Relaxed structures from a DFT study of self-trapped holes (a peroxide at charge +2) in amorphous In-Ga-Zn oxide (In:Ga:Zn = 1:1:2)

They can include metastable forms and reference structures, such as a clean host or a free molecule. Learned potentials proposed many of the starting structures, and made any amorphous part.

A periodic cell (Ga18In18O90Zn36, charge +2), relaxed in r2SCAN:
162
Lattice="12.8336 0 0 0 12.8336 0 0 0 12.8336" pbc="T T T"
O 11.412 5.285 0.036
Zn 4.892 7.894 0.039
O 7.842 9.371 0.048
O 2.231 12.594 0.035
O 3.038 7.204 0.053
Zn 5.737 12.402 0.087
O 8.021 5.934 0.283
Zn 11.799 1.677 0.506
O 7.625 12.722 0.678
Ga 8.305 1.676 1.12
O 3.614 2.1 1.116
O 0.595 7.001 1.063
Zn 8.057 7.693 1.077
O 12.442 12.744 1.091
O 10.125 7.797 1.199
Zn 3.106 11.207 1.286
Ga 2.122 1.064 1.407
O 10.125 1.425 1.414
O 0.782 2.378 1.376
O 1.626 10.049 1.375
O 9.918 10.645 1.398
Zn 7.91 10.839 1.407
O 5.503 4.598 1.468
Ga 2.237 6.206 1.46
O 4.898 11.55 1.584
O 5.481 7.79 1.828
In 11.584 6.477 1.945
In 10.761 12.39 2.22
Zn 4.107 3.515 2.291
Zn 10.386 9.155 2.597
O 2.532 4.785 2.672
O 7.856 2.216 2.809
Zn 0.758 3.624 2.833
In 6.318 5.969 2.761
O 2.466 0.056 2.945
O 7.944 7.198 2.934
O 2.616 7.503 2.943
Zn 1.108 8.822 2.883
O 7.082 10.547 3.123
O 12.141 4.972 3.227
Ga 4.372 8.171 3.215
O 12.05 8.389 3.196
Ga 5.362 11.147 3.322
Zn 1.062 11.814 3.614
O 9.215 12.444 3.627
O 12.083 12.262 3.836
O 4.18 9.836 3.93
Zn 6.519 2.872 3.966
O 4.617 2.725 4.066
Zn 3.69 0.857 4.294
O 4.885 6.682 4.279
O 9.41 9.4 4.291
Ga 8.431 10.96 4.315
In 9.12 1.555 4.398
O 1.097 10.075 4.446
O 7.026 4.821 4.468
In 2.934 5.868 4.491
Ga 8.441 7.834 4.558
O 5.24 12.478 4.588
O 0.703 3.316 4.772
Zn 11.966 9.485 4.836
Ga 12.554 4.859 5.048
O 9.755 6.561 4.976
Ga 8.802 5.01 5.215
O 1.063 6.181 5.261
O 9.383 3.34 5.383
Zn 2.788 9.959 5.39
O 7.254 1.564 5.563
Ga 11.709 12.505 5.61
O 7.091 7.84 5.791
O 10.424 0.907 5.937
Ga 6.483 12.785 5.942
O 2.979 1.486 5.997
Zn 1.104 1.988 6.048
O 7.744 11.394 5.97
O 11.103 10.826 6.103
O 3.84 5.034 6.18
In 6.119 5.907 6.222
In 4.325 2.969 6.256
O 0.444 0.203 6.411
O 2.753 8.169 6.365
O 12.167 8.242 6.368
Ga 1.007 7.485 6.545
O 11.692 5.077 6.64
Zn 10.753 6.831 6.644
O 2.933 11.43 6.665
Zn 7.919 2.953 6.878
O 8.107 5.305 6.936
Zn 7.09 9.371 6.976
O 6.085 3.657 7.134
Zn 9.431 11.386 7.199
O 5.197 9.663 7.347
Zn 11.917 9.835 7.564
Ga 1.478 12.116 7.644
O 5.705 12.625 7.611
Zn 10.542 1.626 7.726
Ga 4.102 8.229 7.684
Ga 4.407 11.305 7.693
O 8.749 9.711 7.801
O 0.643 2.872 8.01
O 5.143 6.703 8.017
Zn 3.62 5.235 8.075
Zn 12.731 4.737 8.225
O 0.763 6.759 8.228
O 0.729 10.572 8.211
O 9.157 2.859 8.434
O 3.799 3.248 8.415
O 10.303 12.574 8.435
O 10.062 6.826 8.495
O 12.265 2.236 8.661
In 8.985 5.028 8.819
Zn 2.332 2.304 9.117
O 1.787 0.378 9.151
In 5.726 3.471 9.27
O 3.184 8.479 9.268
O 11.482 9.195 9.335
In 9.264 8.788 9.515
O 4.108 11.536 9.511
Ga 1.943 7.183 9.583
O 6.803 1.758 9.696
O 2.833 5.601 9.746
O 7.076 4.994 9.809
In 11.739 7.155 9.812
In 5.843 12.78 9.8
Zn 6.244 6.789 9.881
O 7.219 8.461 10.044
Zn 0.229 10.278 10.047
O 12.334 5.147 10.068
Zn 0.127 1.087 10.161
Ga 10.554 12.146 10.176
Zn 3.599 9.939 10.535
In 8.616 2.386 10.569
O 12.332 12.138 10.72
O 9.568 4.314 10.775
Zn 2.85 0.012 10.893
O 9.621 10.69 10.941
O 0.757 7.413 10.968
O 9.645 0.669 11.111
O 2.395 2.096 11.064
O 6.827 11.463 11.081
Zn 11.381 3.881 11.196
O 10.08 7.61 11.156
O 4.972 3.743 11.336
O 1.81 10.261 11.262
Ga 6.712 9.621 11.38
O 4.734 0.445 11.549
O 12.396 2.342 11.632
In 3.639 5.405 11.631
O 5.455 6.426 11.653
O 4.943 9.498 11.836
Zn 8.477 12.146 11.829
Zn 4.146 2.197 12.113
Zn 0.282 5.779 12.082
Zn 9.666 5.898 12.171
Zn 1.307 3.027 12.353
In 6.635 4.603 12.446
O 12.289 9.635 12.354
O 7.744 2.722 12.525
In 10.263 9.308 12.481
In 1.337 8.618 12.626
In 0.43 11.45 12.636
O 1.917 4.83 12.69

A periodic cell (Ga18In18O90Zn36, charge +2), relaxed in HSE06:
162
Lattice="12.8336 0 0 0 12.8336 0 0 0 12.8336" pbc="T T T"
O 11.419 5.296 0.024
O 3.026 7.203 0.041
Zn 4.881 7.889 0.038
O 2.224 12.597 0.038
O 7.844 9.369 0.051
Zn 5.734 12.439 0.121
O 8.023 5.928 0.247
Zn 11.816 1.657 0.508
O 7.626 12.721 0.672
O 0.597 7.002 1.048
Ga 8.315 1.671 1.124
O 3.619 2.109 1.108
Zn 8.076 7.67 1.064
O 12.432 12.717 1.091
O 10.135 7.798 1.197
Zn 3.101 11.211 1.271
Ga 2.14 1.067 1.408
O 10.128 1.405 1.397
O 0.793 2.367 1.373
O 1.633 10.036 1.353
O 9.922 10.643 1.404
Zn 7.913 10.831 1.409
O 5.543 4.586 1.52
Ga 2.238 6.218 1.455
O 4.888 11.56 1.598
O 5.45 7.78 1.836
In 11.595 6.485 1.923
In 10.756 12.388 2.222
Zn 4.113 3.512 2.297
Zn 10.38 9.149 2.604
O 2.538 4.796 2.663
O 7.869 2.194 2.815
Zn 0.748 3.628 2.822
In 6.297 5.996 2.792
O 7.927 7.205 2.93
O 2.605 7.503 2.94
Zn 1.108 8.841 2.873
O 2.464 0.077 2.953
O 7.077 10.569 3.125
O 12.144 4.995 3.21
Ga 4.351 8.176 3.218
O 12.052 8.398 3.189
Ga 5.357 11.151 3.329
Zn 1.049 11.846 3.619
O 9.225 12.442 3.637
O 12.069 12.275 3.836
O 4.179 9.838 3.93
Zn 6.538 2.887 3.962
O 4.635 2.726 4.07
Zn 3.704 0.866 4.306
O 4.866 6.696 4.284
O 9.387 9.398 4.284
Ga 8.426 10.963 4.314
In 9.108 1.539 4.417
O 1.107 10.097 4.432
O 7.016 4.841 4.479
In 2.938 5.864 4.479
Ga 8.43 7.831 4.553
O 5.24 12.47 4.605
O 0.67 3.306 4.754
Zn 11.997 9.485 4.839
Ga 12.556 4.864 5.028
O 9.735 6.563 4.984
Ga 8.794 5.011 5.215
O 1.079 6.168 5.254
O 9.355 3.337 5.359
Zn 2.785 9.97 5.398
O 7.253 1.549 5.574
Ga 11.702 12.506 5.611
O 7.088 7.827 5.793
O 10.429 0.915 5.938
O 2.981 1.52 5.996
Zn 1.098 1.992 6.039
O 7.747 11.392 5.969
Ga 6.483 12.776 5.955
O 11.11 10.825 6.103
O 3.829 5.032 6.167
In 6.13 5.904 6.243
In 4.324 2.99 6.25
O 0.448 0.198 6.393
O 2.744 8.181 6.371
O 12.186 8.235 6.364
Ga 1.015 7.466 6.538
O 11.701 5.085 6.617
Zn 10.755 6.828 6.645
O 2.936 11.432 6.688
Zn 7.911 2.959 6.871
O 8.109 5.292 6.937
Zn 7.083 9.357 6.981
O 6.073 3.661 7.133
Zn 9.434 11.364 7.205
O 5.19 9.663 7.366
Zn 11.938 9.825 7.559
Ga 1.473 12.127 7.643
O 5.714 12.61 7.627
Zn 10.528 1.614 7.739
Ga 4.095 8.23 7.682
Ga 4.407 11.305 7.712
O 8.737 9.702 7.821
O 0.618 2.869 8.023
O 5.133 6.705 8.001
Zn 3.635 5.239 8.072
Zn 12.735 4.752 8.211
O 0.782 6.739 8.214
O 0.717 10.598 8.224
O 9.14 2.854 8.437
O 3.813 3.26 8.424
O 10.302 12.559 8.441
O 10.061 6.805 8.504
O 12.285 2.225 8.653
In 8.979 5.015 8.815
O 1.788 0.387 9.145
Zn 2.34 2.306 9.106
In 5.732 3.471 9.272
O 3.172 8.476 9.26
O 11.48 9.177 9.326
In 9.269 8.787 9.523
O 4.11 11.545 9.525
Ga 1.938 7.18 9.578
O 6.786 1.761 9.714
O 2.845 5.615 9.748
O 7.073 4.993 9.773
In 11.725 7.154 9.82
In 5.848 12.774 9.809
Zn 6.265 6.78 9.918
O 12.329 5.161 10.058
O 7.238 8.45 10.061
Zn 0.218 10.285 10.052
Zn 0.131 1.086 10.167
Ga 10.549 12.147 10.182
Zn 3.599 9.93 10.532
In 8.599 2.388 10.573
O 12.324 12.143 10.733
O 9.568 4.294 10.758
Zn 2.86 0.017 10.889
O 0.749 7.421 10.953
O 9.636 10.686 10.951
O 6.843 11.451 11.048
O 9.62 0.671 11.088
O 2.4 2.091 11.058
Zn 11.388 3.89 11.185
O 10.086 7.623 11.158
O 4.985 3.753 11.348
O 1.807 10.257 11.268
Ga 6.721 9.622 11.38
O 4.748 0.444 11.554
O 12.397 2.348 11.636
In 3.641 5.405 11.621
O 5.452 6.405 11.676
O 4.954 9.483 11.822
Zn 8.471 12.141 11.82
Zn 4.148 2.199 12.099
Zn 0.294 5.787 12.074
Zn 9.67 5.886 12.149
Zn 1.311 3.023 12.35
O 12.289 9.64 12.355
O 7.746 2.723 12.536
In 6.624 4.587 12.497
In 10.271 9.312 12.488
In 1.329 8.617 12.613
In 0.434 11.443 12.639
O 1.926 4.829 12.676

A periodic cell (Ga18In18O90Zn36, charge +1, net moment 1 μB), relaxed in r2SCAN:
162
Lattice="12.8336 0 0 0 12.8336 0 0 0 12.8336" pbc="T T T"
O 2.218 12.611 0.016
O 3.039 7.2 0.067
Zn 4.882 7.911 0.07
O 7.832 9.339 0.052
Zn 5.734 12.379 0.089
O 11.461 5.379 0.161
O 8.117 5.895 0.196
Zn 11.779 1.691 0.449
O 7.618 12.716 0.682
Zn 8.125 7.619 1.034
Ga 8.307 1.669 1.119
O 3.639 2.094 1.133
O 12.437 12.754 1.075
O 0.633 7.131 1.216
O 10.125 7.85 1.234
Zn 3.082 11.221 1.287
Ga 2.122 1.08 1.393
O 10.127 1.433 1.397
O 0.784 2.385 1.374
O 1.603 10.069 1.369
O 9.917 10.677 1.384
Zn 7.913 10.812 1.395
O 5.519 4.605 1.478
Ga 2.218 6.213 1.47
O 4.881 11.535 1.578
O 5.45 7.792 1.865
In 11.595 6.514 1.962
In 10.772 12.414 2.224
Zn 4.103 3.528 2.296
Zn 10.384 9.209 2.608
O 2.53 4.785 2.668
O 7.854 2.205 2.808
Zn 0.722 3.62 2.836
In 6.293 5.985 2.787
O 2.471 0.05 2.918
O 7.944 7.18 2.909
Zn 1.088 8.789 2.853
O 2.627 7.498 2.997
O 7.069 10.558 3.108
O 12.142 4.995 3.247
O 12.021 8.425 3.235
Ga 4.36 8.171 3.265
Ga 5.348 11.149 3.317
Zn 1.043 11.828 3.58
O 9.219 12.446 3.628
Zn 6.512 2.88 3.95
O 12.1 12.392 3.853
O 4.189 9.843 3.965
O 4.614 2.744 4.069
Zn 3.677 0.877 4.272
O 4.88 6.669 4.32
O 9.383 9.412 4.293
Ga 8.409 10.969 4.303
In 9.109 1.548 4.41
O 1.097 10.096 4.417
O 7.026 4.82 4.463
In 2.923 5.84 4.499
Ga 8.431 7.834 4.532
O 5.23 12.488 4.573
O 0.696 3.314 4.768
Zn 11.985 9.51 4.851
O 9.75 6.573 4.966
Ga 12.557 4.86 5.057
Ga 8.799 5.021 5.21
O 1.067 6.187 5.285
O 9.366 3.344 5.375
Zn 2.767 9.985 5.392
O 7.23 1.556 5.55
Ga 11.722 12.565 5.636
O 7.068 7.839 5.754
Ga 6.462 12.778 5.937
O 10.352 0.876 5.988
O 2.993 1.475 5.98
O 7.718 11.38 5.962
O 11.133 10.857 6.086
Zn 1.144 2.101 6.176
O 3.817 5.016 6.199
In 6.105 5.901 6.226
In 4.326 2.955 6.283
O 2.751 8.204 6.38
O 12.174 8.261 6.381
O 0.413 0.294 6.497
O 11.694 5.101 6.645
Zn 10.756 6.842 6.634
Ga 1.014 7.506 6.55
O 2.92 11.45 6.677
Zn 7.897 2.946 6.844
O 8.108 5.344 6.926
Zn 7.078 9.348 6.963
O 6.095 3.687 7.115
Zn 9.419 11.334 7.158
O 5.192 9.659 7.357
Zn 11.92 9.861 7.566
O 5.699 12.62 7.612
Ga 4.096 8.225 7.701
Ga 4.398 11.301 7.696
Ga 1.478 12.16 7.664
Zn 10.463 1.562 7.792
O 8.762 9.644 7.761
O 1.037 3.14 7.897
O 5.136 6.698 8.027
Zn 0.052 4.756 8.146
Zn 3.599 5.195 8.093
O 0.783 6.789 8.238
O 0.727 10.607 8.217
O 9.045 2.844 8.425
O 10.225 12.489 8.444
O 3.88 3.227 8.456
O 10.066 6.811 8.488
In 8.983 5.013 8.795
O 11.874 2.238 8.925
O 1.782 0.419 9.183
Zn 2.293 2.433 9.185
In 5.771 3.483 9.279
O 3.188 8.478 9.291
O 11.484 9.185 9.324
In 9.264 8.756 9.508
O 4.098 11.536 9.511
Ga 1.95 7.181 9.615
O 6.784 1.743 9.735
O 7.108 5.006 9.833
O 2.846 5.6 9.769
In 11.742 7.139 9.799
In 5.824 12.771 9.808
Zn 6.237 6.789 9.897
O 12.391 5.135 10.034
O 7.211 8.464 10.031
Zn 0.227 10.257 10.047
Zn 0.071 1.021 10.06
Ga 10.528 12.098 10.178
Zn 11.469 3.488 10.442
In 8.606 2.365 10.583
Zn 3.587 9.955 10.555
O 9.693 4.23 10.697
O 12.307 12.088 10.708
Zn 2.837 0.102 10.909
O 9.591 10.65 10.945
O 0.741 7.366 10.988
O 9.636 0.64 11.111
O 2.487 2.175 11.093
O 10.088 7.571 11.144
O 6.816 11.453 11.089
O 1.793 10.223 11.27
O 5.007 3.77 11.36
Ga 6.711 9.608 11.384
O 4.735 0.444 11.565
O 12.458 2.299 11.607
In 3.641 5.407 11.663
O 5.459 6.445 11.678
O 4.941 9.5 11.843
Zn 8.47 12.125 11.84
Zn 0.198 5.613 11.968
Zn 4.21 2.216 12.141
Zn 9.788 5.716 12.121
Zn 1.297 3.033 12.348
O 12.274 9.63 12.351
O 7.752 2.726 12.529
In 6.651 4.623 12.458
In 10.258 9.272 12.474
In 1.304 8.591 12.631
In 0.423 11.442 12.632
O 1.885 4.854 12.7

A periodic cell (Ga18In18O90Zn36, charge +1, net moment 1 μB), relaxed in HSE06:
162
Lattice="12.8336 0 0 0 12.8336 0 0 0 12.8336" pbc="T T T"
O 2.211 12.612 0.023
O 3.029 7.198 0.054
Zn 4.873 7.905 0.065
O 7.837 9.34 0.053
Zn 5.735 12.413 0.122
O 11.46 5.387 0.16
O 8.109 5.888 0.165
Zn 11.8 1.679 0.46
O 7.622 12.716 0.677
Zn 8.143 7.6 1.021
Ga 8.315 1.667 1.122
O 3.643 2.101 1.126
O 12.427 12.732 1.077
O 0.633 7.122 1.186
O 10.135 7.852 1.229
O 1.611 10.058 1.35
Zn 3.079 11.226 1.272
Ga 2.139 1.082 1.397
O 10.129 1.418 1.383
O 0.797 2.376 1.372
O 9.922 10.677 1.391
Zn 7.918 10.805 1.4
O 5.555 4.596 1.522
Ga 2.22 6.223 1.462
O 4.873 11.543 1.592
In 11.607 6.523 1.944
O 5.427 7.785 1.867
In 10.763 12.414 2.223
Zn 4.109 3.525 2.299
Zn 10.38 9.201 2.612
O 2.54 4.798 2.658
O 7.868 2.189 2.815
Zn 0.714 3.626 2.825
In 6.279 6.009 2.808
Zn 1.092 8.809 2.846
O 2.469 0.069 2.928
O 7.93 7.186 2.903
O 2.618 7.499 2.988
O 7.066 10.58 3.112
O 12.149 5.019 3.236
O 12.029 8.434 3.225
Ga 4.344 8.176 3.262
Ga 5.345 11.152 3.324
Zn 1.034 11.853 3.586
O 9.227 12.447 3.638
O 12.081 12.372 3.849
Zn 6.532 2.894 3.95
O 4.189 9.843 3.963
O 4.632 2.743 4.07
Zn 3.693 0.882 4.286
O 4.864 6.682 4.317
O 9.363 9.41 4.283
Ga 8.409 10.974 4.303
In 9.101 1.537 4.427
O 1.111 10.113 4.41
O 7.015 4.841 4.472
In 2.929 5.84 4.484
Ga 8.421 7.833 4.526
O 5.231 12.477 4.592
O 0.675 3.309 4.753
Zn 12.017 9.51 4.853
Ga 12.566 4.865 5.041
O 9.729 6.575 4.975
Ga 8.787 5.025 5.215
O 1.087 6.175 5.283
O 9.334 3.345 5.358
Zn 2.77 9.99 5.402
O 7.234 1.539 5.56
Ga 11.713 12.556 5.632
O 7.066 7.83 5.754
O 10.38 0.901 5.975
O 2.997 1.507 5.982
O 7.726 11.379 5.962
Ga 6.465 12.768 5.951
O 11.133 10.851 6.09
Zn 1.13 2.09 6.154
O 3.817 5.022 6.181
In 6.112 5.902 6.236
In 4.323 2.979 6.273
O 2.742 8.212 6.391
O 12.19 8.253 6.375
O 0.425 0.268 6.464
Ga 1.021 7.486 6.55
O 11.701 5.107 6.621
Zn 10.756 6.839 6.635
O 2.926 11.449 6.699
Zn 7.889 2.949 6.843
O 8.102 5.333 6.929
Zn 7.074 9.335 6.968
O 6.082 3.685 7.116
Zn 9.421 11.314 7.174
O 5.186 9.66 7.376
Zn 11.939 9.848 7.563
O 5.711 12.605 7.628
Ga 4.09 8.228 7.703
Ga 4.4 11.302 7.716
Ga 1.474 12.161 7.662
Zn 10.461 1.567 7.794
O 8.746 9.639 7.789
O 0.986 3.11 7.911
O 5.129 6.703 8.011
Zn 0.019 4.752 8.148
Zn 3.623 5.211 8.088
O 0.789 6.776 8.231
O 0.717 10.623 8.23
O 9.034 2.841 8.43
O 10.23 12.488 8.444
O 3.881 3.249 8.455
O 10.064 6.79 8.497
In 8.972 5.002 8.793
O 11.912 2.261 8.908
O 1.78 0.419 9.175
Zn 2.31 2.412 9.164
In 5.767 3.479 9.279
O 3.176 8.474 9.286
O 11.48 9.169 9.317
In 9.268 8.751 9.517
O 4.101 11.545 9.526
Ga 1.94 7.179 9.61
O 6.765 1.747 9.749
O 7.098 4.999 9.8
O 2.857 5.617 9.767
In 11.73 7.139 9.805
In 5.832 12.765 9.82
Zn 6.258 6.78 9.931
O 12.379 5.151 10.036
Zn 0.075 1.027 10.069
O 7.228 8.452 10.051
Zn 0.214 10.267 10.054
Ga 10.523 12.105 10.178
Zn 11.474 3.496 10.452
In 8.587 2.368 10.584
Zn 3.586 9.946 10.553
O 9.683 4.214 10.684
O 12.297 12.097 10.719
Zn 2.846 0.098 10.908
O 0.734 7.379 10.976
O 9.607 10.651 10.954
O 9.613 0.646 11.087
O 2.487 2.159 11.085
O 10.094 7.585 11.146
O 6.832 11.444 11.062
O 1.791 10.226 11.277
O 5.011 3.779 11.37
Ga 6.721 9.61 11.385
O 4.748 0.44 11.571
O 12.457 2.303 11.612
In 3.638 5.408 11.649
O 5.454 6.424 11.696
O 4.953 9.487 11.831
Zn 8.468 12.122 11.833
Zn 0.205 5.634 11.975
Zn 4.205 2.214 12.126
Zn 9.787 5.7 12.113
Zn 1.305 3.027 12.342
O 12.274 9.638 12.352
O 7.752 2.726 12.537
In 6.638 4.607 12.5
In 10.266 9.278 12.478
In 1.297 8.594 12.62
In 0.423 11.44 12.635
O 1.893 4.852 12.682

A periodic cell (Ga18In18O90Zn36, charge +1, net moment 1 μB), relaxed in HSE06:
162
Lattice="12.8336 0 0 0 12.8336 0 0 0 12.8336" pbc="T T T"
O 3.021 7.198 0.034
Zn 4.852 7.921 0.034
O 2.212 12.615 0.009
O 7.845 9.352 0.056
Zn 5.738 12.386 0.13
O 11.46 5.333 0.192
O 8.103 5.894 0.227
Zn 11.847 1.641 0.495
O 7.627 12.689 0.69
Zn 8.164 7.63 1.015
Ga 8.339 1.631 1.109
O 3.626 2.118 1.101
O 12.467 12.692 1.14
O 0.61 7.116 1.152
O 10.156 7.836 1.211
O 10.146 1.376 1.349
O 1.617 10.036 1.322
Zn 3.066 11.232 1.292
Ga 2.134 1.078 1.384
O 0.805 2.382 1.358
Ga 2.196 6.234 1.429
O 9.941 10.671 1.407
Zn 7.94 10.798 1.421
O 4.872 11.528 1.601
O 5.734 4.467 1.703
O 5.341 7.801 1.866
In 11.62 6.501 1.954
Zn 4.027 3.554 2.262
In 10.76 12.413 2.262
O 2.535 4.82 2.63
Zn 10.379 9.185 2.605
O 7.896 2.17 2.802
Zn 0.678 3.616 2.808
In 6.266 6.139 2.803
Zn 1.062 8.845 2.833
O 2.486 0.069 2.91
O 7.94 7.274 2.908
O 2.545 7.489 2.996
O 7.075 10.531 3.122
O 12.021 8.42 3.232
O 12.16 5.022 3.283
Ga 4.241 8.198 3.256
Ga 5.354 11.114 3.324
Zn 6.487 3.215 3.417
Zn 1.015 11.915 3.603
O 9.195 12.441 3.664
O 12.073 12.46 3.884
O 4.707 2.772 3.989
O 4.138 9.857 3.956
Zn 3.782 0.887 4.213
O 4.798 6.724 4.319
O 9.403 9.404 4.309
Ga 8.406 10.947 4.323
O 1.083 10.153 4.397
In 8.954 1.503 4.508
O 6.942 4.938 4.456
In 2.892 5.807 4.49
Ga 8.422 7.853 4.564
O 5.255 12.434 4.587
O 0.744 3.299 4.722
Zn 11.995 9.534 4.851
Ga 12.603 4.814 5.091
O 9.625 6.52 5.086
Ga 8.65 4.99 5.225
O 9.2 3.331 5.433
O 1.096 6.139 5.37
Zn 2.733 10.008 5.421
O 7.18 1.453 5.727
O 7.03 7.875 5.736
Ga 11.701 12.633 5.665
O 3.181 1.528 5.919
O 10.323 0.926 6.021
O 7.709 11.312 5.984
Ga 6.426 12.676 6.003
Zn 1.35 2.144 6.134
O 11.147 10.896 6.095
In 4.575 2.974 6.17
O 3.855 4.994 6.179
In 5.912 6.053 6.203
O 12.151 8.224 6.335
O 2.728 8.235 6.416
O 0.432 0.377 6.469
O 11.682 4.972 6.65
Zn 10.815 6.743 6.638
Ga 1.007 7.506 6.585
O 2.874 11.472 6.714
Zn 7.893 2.777 6.938
O 7.939 5.396 7.001
Zn 7.028 9.342 7.015
O 6.26 3.89 7.138
Zn 9.416 11.279 7.19
O 5.14 9.716 7.394
Zn 11.895 9.811 7.548
Ga 1.402 12.169 7.647
O 1.461 3.407 7.739
Ga 4.079 8.249 7.744
O 5.683 12.569 7.68
O 8.745 9.591 7.787
Ga 4.325 11.325 7.766
Zn 10.447 1.555 7.865
Zn 2.924 4.703 7.91
O 5.27 6.884 8.019
Zn 12.559 4.119 8.198
O 0.65 10.634 8.213
O 4.068 3.026 8.346
O 0.726 6.949 8.29
O 9.008 2.886 8.494
O 10.028 6.717 8.469
O 10.19 12.473 8.463
In 8.963 4.986 8.915
O 11.813 2.362 8.957
Zn 2.404 2.284 9.062
O 1.711 0.423 9.152
In 5.757 3.582 9.311
O 3.193 8.481 9.34
O 11.457 9.123 9.299
In 9.281 8.704 9.516
O 2.944 5.601 9.631
Ga 1.974 7.15 9.592
O 4.033 11.602 9.576
O 6.737 1.799 9.737
In 11.794 7.068 9.702
In 5.819 12.803 9.83
O 7.097 5.044 9.89
Zn 6.186 6.828 9.865
Zn 0.014 1.076 10.025
O 12.345 5.068 10.018
Zn 0.177 10.255 10.043
O 7.253 8.449 10.082
Ga 10.51 12.098 10.193
In 8.545 2.342 10.626
Zn 11.399 3.47 10.619
Zn 3.576 9.964 10.58
O 12.286 12.115 10.711
O 9.621 4.194 10.801
Zn 2.844 0.084 10.895
O 2.53 2.153 11.018
O 0.765 7.308 10.981
O 9.608 10.634 10.964
O 6.83 11.455 11.043
O 9.589 0.632 11.104
O 10.142 7.534 11.125
O 1.766 10.234 11.259
O 5.006 3.807 11.41
Ga 6.732 9.624 11.38
O 4.766 0.441 11.598
O 12.486 2.265 11.644
In 3.61 5.429 11.567
O 5.439 6.432 11.696
O 4.964 9.519 11.84
Zn 8.466 12.088 11.845
Zn 0.175 5.603 11.952
Zn 4.218 2.209 12.106
Zn 9.793 5.737 12.155
Zn 1.345 3.01 12.293
O 12.274 9.644 12.311
In 6.647 4.625 12.505
In 10.283 9.251 12.454
O 7.709 2.704 12.569
O 1.901 4.842 12.644
In 1.281 8.584 12.583
In 0.421 11.446 12.618

A periodic cell (Ga18In18O90Zn36, charge +1, net moment 1 μB), relaxed in r2SCAN:
162
Lattice="12.8336 0 0 0 12.8336 0 0 0 12.8336" pbc="T T T"
O 11.426 5.252 0.044
O 2.228 12.589 0.039
O 3.046 7.206 0.073
Zn 4.896 7.91 0.07
O 7.843 9.358 0.059
Zn 5.725 12.357 0.089
O 8.063 5.937 0.24
Zn 11.831 1.654 0.526
O 7.617 12.703 0.683
Ga 8.305 1.66 1.113
O 3.648 2.098 1.124
O 0.591 6.991 1.061
Zn 8.088 7.669 1.062
O 12.464 12.709 1.128
O 10.146 7.787 1.196
Zn 3.085 11.21 1.321
Ga 2.148 1.073 1.395
O 10.127 1.397 1.382
O 0.799 2.373 1.38
O 1.625 10.028 1.361
O 9.94 10.643 1.39
Zn 7.93 10.825 1.408
O 5.536 4.612 1.491
Ga 2.233 6.206 1.468
O 4.891 11.516 1.593
O 5.419 7.778 1.888
In 11.593 6.452 1.951
In 10.768 12.392 2.242
Zn 4.11 3.54 2.277
Zn 10.409 9.158 2.579
O 2.522 4.777 2.669
O 7.857 2.187 2.807
Zn 0.737 3.608 2.847
In 6.293 5.995 2.81
O 2.486 0.036 2.916
O 7.949 7.197 2.919
Zn 1.109 8.842 2.887
O 2.574 7.481 2.987
O 7.082 10.51 3.115
O 12.059 8.393 3.196
O 12.126 4.961 3.255
Ga 4.317 8.136 3.29
Ga 5.359 11.103 3.325
Zn 1.017 11.893 3.616
O 9.199 12.423 3.615
Zn 6.525 2.911 3.926
O 12.09 12.503 3.878
O 4.631 2.752 4.046
O 4.157 9.823 3.96
Zn 3.726 0.866 4.241
O 9.436 9.399 4.281
Ga 8.419 10.936 4.311
In 9.073 1.515 4.422
O 4.837 6.632 4.351
O 1.067 10.143 4.426
O 7.042 4.833 4.47
In 2.88 5.796 4.535
Ga 8.473 7.825 4.541
O 5.252 12.46 4.564
O 0.702 3.308 4.769
Zn 11.954 9.481 4.837
O 9.787 6.545 4.949
Ga 12.545 4.831 5.092
Ga 8.823 5.001 5.195
O 1.008 6.196 5.285
O 9.376 3.317 5.354
Zn 2.747 9.99 5.411
O 7.2 1.578 5.569
O 7.109 7.841 5.745
Ga 11.707 12.586 5.663
O 3.041 1.454 5.943
Ga 6.464 12.776 5.941
O 10.266 0.813 6.028
O 7.732 11.392 5.956
O 11.142 10.86 6.073
Zn 1.229 2.117 6.164
In 4.359 2.96 6.255
O 3.629 4.955 6.277
In 6.139 5.917 6.286
O 2.743 8.203 6.366
O 12.138 8.236 6.357
O 0.39 0.351 6.521
Zn 10.773 6.777 6.642
Ga 0.999 7.508 6.564
O 11.658 4.991 6.687
O 2.885 11.471 6.683
Zn 7.885 2.987 6.846
O 8.165 5.308 6.924
Zn 7.054 9.32 6.997
O 6.083 3.771 7.087
Zn 9.417 11.335 7.149
O 5.169 9.707 7.309
Zn 11.896 9.832 7.553
O 5.694 12.631 7.611
Ga 4.126 8.214 7.668
Ga 4.375 11.329 7.693
Ga 1.428 12.153 7.661
Zn 10.398 1.528 7.814
O 1.298 3.322 7.835
O 8.751 9.652 7.764
Zn 2.753 4.693 7.988
O 5.329 6.864 7.985
O 0.694 10.596 8.203
Zn 12.425 4.128 8.28
O 0.769 6.932 8.277
O 9.041 2.85 8.428
O 3.906 3.018 8.434
O 10.066 6.813 8.482
O 10.247 12.47 8.453
O 11.825 2.3 8.838
In 8.982 5.027 8.829
O 1.672 0.384 9.207
Zn 2.326 2.244 9.162
In 5.702 3.58 9.252
O 3.26 8.493 9.285
O 11.481 9.18 9.323
In 9.293 8.739 9.494
O 4.066 11.587 9.512
Ga 2.022 7.19 9.575
O 6.74 1.819 9.71
O 2.923 5.603 9.666
In 11.831 7.103 9.694
O 7.085 5.037 9.819
Zn 6.195 6.833 9.833
In 5.811 12.828 9.799
O 12.322 5.083 10.014
Zn 0.217 10.27 10.039
Zn 12.795 1.119 10.069
O 7.257 8.467 10.06
Ga 10.52 12.1 10.198
Zn 3.615 9.967 10.544
In 8.565 2.385 10.579
O 12.296 12.138 10.728
O 9.568 4.282 10.769
Zn 2.827 0.042 10.922
O 0.808 7.361 10.968
O 9.593 10.657 10.963
O 9.6 0.655 11.084
O 2.463 2.108 11.098
O 10.157 7.576 11.127
O 6.805 11.471 11.06
Zn 11.383 3.842 11.185
O 1.805 10.254 11.249
O 4.986 3.784 11.358
Ga 6.727 9.624 11.376
O 4.734 0.439 11.577
In 3.635 5.43 11.596
O 5.452 6.467 11.646
O 12.423 2.325 11.658
Zn 8.45 12.135 11.827
O 4.958 9.513 11.852
Zn 4.205 2.214 12.12
Zn 0.274 5.759 12.062
Zn 9.708 5.891 12.126
Zn 1.323 3.027 12.342
O 12.296 9.63 12.336
In 6.637 4.64 12.447
O 7.726 2.723 12.542
In 10.28 9.271 12.46
In 1.336 8.601 12.611
In 0.431 11.446 12.621
O 1.928 4.831 12.675
